Relaxed structures from a DFT study of these cases:
- tricarbonyl(2,3-dimethylbutadiene)ruthenium adsorbed on a full inhibitor layer of acetic acid (bound by AcOH + NH2* → C2H3O2* + NH3; 4.3 per nm²) on amorphous Si3N4 with 4.3 NH2 and 4.3 NH per nm²
- the reaction Ru(dmbd)(CO)3 → RuC9H10O3(NH2)* (in which the surface's Si-N bond parts, with what it took from the surface in brackets; Ru(dmbd)(CO)3 = tricarbonyl(2,3-dimethylbutadiene)ruthenium) at a full inhibitor layer of acetic acid (bound by AcOH + NH2* → C2H3O2* + NH3; 4.3 per nm²) on amorphous Si3N4 with 4.3 NH2 and 4.3 NH per nm²
- the reaction [C2H3O2]* + Ru(dmbd)(CO)3 → [C2H3O2]Ru(dmbd)(CO)2* + CO (Ru(dmbd)(CO)3 = tricarbonyl(2,3-dimethylbutadiene)ruthenium) at a full inhibitor layer of acetic acid (bound by AcOH + NH2* → C2H3O2* + NH3; 4.3 per nm²) on amorphous Si3N4 with 4.3 NH2 and 4.3 NH per nm²
- the reaction Ru(dmbd)(CO)3 → Ru(dmbd)(CO)2* + CO (Ru(dmbd)(CO)3 = tricarbonyl(2,3-dimethylbutadiene)ruthenium) at a full inhibitor layer of acetic acid (bound by AcOH + NH2* → C2H3O2* + NH3; 4.3 per nm²) on amorphous Si3N4 with 4.3 NH2 and 4.3 NH per nm²
- tricarbonyl(2,3-dimethylbutadiene)ruthenium adsorbed on a full inhibitor layer of acetic acid (bound by AcOH + NH2* → C2H3O2* + NH3; 4.3 per nm²), less one molecule per cell, on amorphous Si3N4 with 4.3 NH2 and 4.3 NH per nm²
- the reaction Ru(dmbd)(CO)3 → RuC9H10O3(NH2)* (in which the surface's Si-N bond parts, with what it took from the surface in brackets; Ru(dmbd)(CO)3 = tricarbonyl(2,3-dimethylbutadiene)ruthenium) at a full inhibitor layer of acetic acid (bound by AcOH + NH2* → C2H3O2* + NH3; 4.3 per nm²), less one molecule per cell, on amorphous Si3N4 with 4.3 NH2 and 4.3 NH per nm²
- the reaction [C2H3O2]* + Ru(dmbd)(CO)3 → [C2H3O2]Ru(dmbd)(CO)2* + CO (Ru(dmbd)(CO)3 = tricarbonyl(2,3-dimethylbutadiene)ruthenium) at a full inhibitor layer of acetic acid (bound by AcOH + NH2* → C2H3O2* + NH3; 4.3 per nm²), less one molecule per cell, on amorphous Si3N4 with 4.3 NH2 and 4.3 NH per nm²
- the reaction Ru(dmbd)(CO)3 → Ru(dmbd)(CO)2* + CO (Ru(dmbd)(CO)3 = tricarbonyl(2,3-dimethylbutadiene)ruthenium) at a full inhibitor layer of acetic acid (bound by AcOH + NH2* → C2H3O2* + NH3; 4.3 per nm²), less one molecule per cell, on amorphous Si3N4 with 4.3 NH2 and 4.3 NH per nm²

They can include metastable forms and reference structures, such as a clean host or a free molecule. Learned potentials proposed many of the starting structures, and made any amorphous part.

A slab (C17H42N42O11RuSi31), relaxed in r2SCAN+rVV10 with the first 39 atoms held:
144
Lattice="10.7284 0 0 0.5929 10.8538 0 0 0 27.5" pbc="T T F"
H 2.188 4.547 6
H 5.754 2.33 6.18
H 10.494 4.261 6.169
H 3.997 7.335 6.398
H 6.981 8.052 6.417
H 3.483 2.948 6.589
H 6.258 10.457 6.727
H 5.228 4.859 6.786
Si 1.007 4.577 6.898
H 1.956 8.568 7.009
H 10.335 1.802 7.178
N 3.734 6.919 7.282
Si 5.192 1.868 7.478
N 3.711 2.662 7.536
N 8.811 6.255 7.483
H 2.967 10.382 7.474
N 5.474 0.144 7.553
H 8.732 0.884 7.605
H 11.187 8.916 7.608
N 0.959 6.191 7.706
Si 7.428 7.49 7.714
N 8.138 0.096 7.828
Si 4.791 5.75 7.882
Si 2.231 7.385 7.867
N 10.335 8.554 8.019
N 1.193 3.546 8.275
Si 10.277 6.88 8.401
N 3.258 10.443 8.433
Si 10.619 2.415 8.501
N 6.178 6.616 8.522
Si 6.697 0.455 8.707
N 6.376 2.136 8.839
Si 2.889 3.427 8.774
Si 9.291 9.658 8.783
Si 8.696 4.95 8.914
N 7.897 8.588 8.904
N 9.094 3.269 8.985
N 3.942 4.813 9.137
N 2.371 7.853 9.543
Si 2.256 0.795 9.616
N 0.537 1.147 9.576
Si 3.474 9.261 9.638
Si 7.488 3.034 9.842
N 9.805 5.954 9.784
N 7.273 4.743 9.89
N 3.085 2.26 9.989
N 4.974 8.649 10.027
Si 6.632 8.92 10.031
Si 6.419 6.201 10.214
N 7.109 10.528 10.339
N 9.649 10.521 10.313
Si 3.936 5.088 10.829
N 3.393 10.558 10.816
Si 10.517 0.279 10.915
Si 1.968 7.067 11.098
N 7.029 7.595 11.085
N 5.008 6.292 11.232
N 2.301 5.339 11.253
Si 10.039 5.75 11.45
N 7.747 2.468 11.476
Si 8.433 10.304 11.502
Si 3.674 2.452 11.601
N 4.671 3.791 11.63
Si 4.703 7.941 11.636
N 0.941 9.699 11.649
N 11.111 7.058 11.732
N 10.534 4.113 11.824
N 3.03 8.002 12.134
N 4.736 1.242 12.168
N 10.469 1.382 12.291
Si 9.402 2.801 12.321
Si 1.455 4.246 12.318
Si 4.354 10.702 12.262
Si 10.635 8.554 12.439
N 8.955 8.834 12.362
Si 6.443 1.691 12.491
N 8.731 6.02 12.504
Si 7.924 7.484 12.509
N 2.234 2.707 12.553
H 4.93 4.106 12.563
N 5.252 9.281 12.621
N 7.398 0.35 12.88
Si 2.13 9.353 12.854
Si 1.273 1.42 13.199
H 8.482 5.301 13.177
N 2.908 10.849 13.325
H 5.597 9.176 13.566
H 7.802 10.658 13.71
O 6.155 2.611 13.882
N 8.957 3.254 13.892
O 1.388 4.938 13.866
O 7.028 7.601 13.922
N 0.874 8.743 13.884
O 3.592 5.36 14.005
H 8.018 3.259 14.257
H 9.584 3.803 14.464
C 2.5 5.302 14.529
O 6.793 5.45 14.563
H 0.977 7.997 14.558
O 0.926 1.973 14.736
H 9.216 0.691 14.755
C 6.628 6.624 14.774
C 5.514 1.997 14.916
O 5.599 0.804 15.108
H 3.654 2.844 15.314
H 11.102 10.515 15.32
C 9.914 0.537 15.585
H 5.001 3.95 15.625
C 10.754 1.756 15.701
C 4.668 2.92 15.723
H 5.005 7.651 15.664
O 9.54 6.559 15.77
C 2.244 5.582 15.971
C 5.949 7.196 15.974
H 1.487 6.358 16.092
C 3.46 9.973 16.185
H 7.576 2.557 16.435
H 1.826 4.681 16.427
C 9.621 5.586 16.399
H 6.561 7.984 16.414
H 9.364 0.37 16.505
H 3.164 5.871 16.471
O 10.693 2.557 16.616
O 2.579 0.064 16.728
H 5.752 6.412 16.7
H 4.64 2.586 16.758
H 6.954 4.144 17.077
C 7.646 3.32 17.204
Ru 9.586 4.243 17.698
H 7.808 0.793 17.963
C 8.009 2.856 18.511
H 7.363 5.533 18.526
C 0.362 4.877 18.622
C 8.161 1.388 18.803
H 9.194 1.109 19.022
C 8.274 5.205 19.023
O 1.241 5.316 19.229
C 8.364 3.826 19.476
H 7.56 1.119 19.676
H 8.672 5.955 19.699
H 9.376 2.532 20.887
C 8.822 3.47 20.858
H 9.458 4.257 21.264
H 7.961 3.368 21.526

A slab (C16H42N42O10RuSi31), relaxed in r2SCAN+rVV10 with the first 39 atoms held:
142
Lattice="10.7284 0 0 0.5929 10.8538 0 0 0 27.5" pbc="T T F"
H 2.188 4.547 6
H 5.754 2.33 6.18
H 10.494 4.261 6.169
H 3.997 7.335 6.398
H 6.981 8.052 6.417
H 3.483 2.948 6.589
H 6.258 10.457 6.727
H 5.228 4.859 6.786
Si 1.007 4.577 6.898
H 1.956 8.568 7.009
H 10.335 1.802 7.178
N 3.734 6.919 7.282
Si 5.192 1.868 7.478
N 3.711 2.662 7.536
N 8.811 6.255 7.483
H 2.967 10.382 7.474
N 5.474 0.144 7.553
H 8.732 0.884 7.605
H 11.187 8.916 7.608
N 0.959 6.191 7.706
Si 7.428 7.49 7.714
N 8.138 0.096 7.828
Si 4.791 5.75 7.882
Si 2.231 7.385 7.867
N 10.335 8.554 8.019
N 1.193 3.546 8.275
Si 10.277 6.88 8.401
N 3.258 10.443 8.433
Si 10.619 2.415 8.501
N 6.178 6.616 8.522
Si 6.697 0.455 8.707
N 6.376 2.136 8.839
Si 2.889 3.427 8.774
Si 9.291 9.658 8.783
Si 8.696 4.95 8.914
N 7.897 8.588 8.904
N 9.094 3.269 8.985
N 3.942 4.813 9.137
N 2.371 7.853 9.543
Si 2.257 0.795 9.617
N 0.537 1.147 9.576
Si 3.474 9.262 9.638
Si 7.488 3.034 9.841
N 9.804 5.954 9.784
N 7.273 4.743 9.889
N 3.085 2.261 9.99
N 4.973 8.646 10.023
Si 6.631 8.921 10.03
Si 6.419 6.201 10.213
N 7.108 10.529 10.338
N 9.65 10.521 10.313
Si 3.936 5.087 10.829
N 3.394 10.558 10.817
Si 10.518 0.279 10.915
Si 1.968 7.066 11.099
N 7.027 7.596 11.086
N 5.008 6.29 11.233
N 2.302 5.338 11.253
Si 10.039 5.748 11.449
N 7.748 2.468 11.474
Si 8.434 10.305 11.5
Si 3.673 2.45 11.603
N 4.67 3.79 11.63
Si 4.704 7.941 11.634
N 0.942 9.698 11.647
N 11.111 7.056 11.731
N 10.535 4.113 11.824
N 3.031 8.002 12.134
N 4.736 1.242 12.174
N 10.471 1.381 12.292
Si 9.403 2.8 12.321
Si 1.456 4.244 12.317
Si 4.351 10.703 12.267
Si 10.636 8.553 12.435
N 8.956 8.835 12.359
Si 6.444 1.693 12.49
N 8.726 6.016 12.5
Si 7.927 7.485 12.506
N 2.233 2.706 12.555
H 4.929 4.104 12.564
N 5.251 9.282 12.617
N 7.397 0.35 12.878
Si 2.129 9.354 12.855
Si 1.274 1.417 13.205
H 8.498 5.309 13.193
N 2.907 10.846 13.33
H 5.64 9.186 13.545
H 7.812 10.666 13.714
O 6.162 2.623 13.875
N 8.958 3.25 13.893
O 1.389 4.933 13.866
O 7.03 7.614 13.918
N 0.872 8.741 13.881
O 3.592 5.357 14.012
H 8.017 3.263 14.251
H 9.585 3.795 14.468
C 2.5 5.287 14.534
O 6.828 5.48 14.629
H 0.968 7.994 14.555
H 9.27 0.641 14.704
O 0.921 1.975 14.74
C 6.613 6.655 14.782
C 5.546 2.008 14.926
O 5.661 0.821 15.131
H 3.682 2.845 15.321
H 11.129 10.499 15.377
H 4.878 7.59 15.536
C 9.918 0.523 15.577
H 5.023 3.957 15.631
C 10.748 1.746 15.703
C 4.695 2.926 15.731
O 9.586 6.55 15.737
C 5.844 7.249 15.918
C 2.243 5.542 15.982
H 1.505 6.335 16.112
H 6.366 8.115 16.326
H 7.586 2.597 16.422
H 1.796 4.644 16.415
C 9.662 5.586 16.38
H 9.318 0.38 16.47
H 3.165 5.796 16.495
O 10.683 2.537 16.627
H 5.675 6.5 16.687
H 4.671 2.595 16.766
H 6.981 4.198 17.045
C 7.657 3.364 17.187
Ru 9.604 4.259 17.694
H 7.776 0.84 17.955
C 7.998 2.9 18.5
H 7.396 5.588 18.492
C 0.382 4.875 18.626
C 8.125 1.432 18.799
H 9.151 1.139 19.034
C 8.297 5.249 18.999
O 1.265 5.298 19.239
C 8.36 3.871 19.463
H 7.506 1.173 19.663
H 8.701 5.997 19.674
H 9.325 2.566 20.899
C 8.797 3.518 20.852
H 9.45 4.292 21.257
H 7.926 3.448 21.513
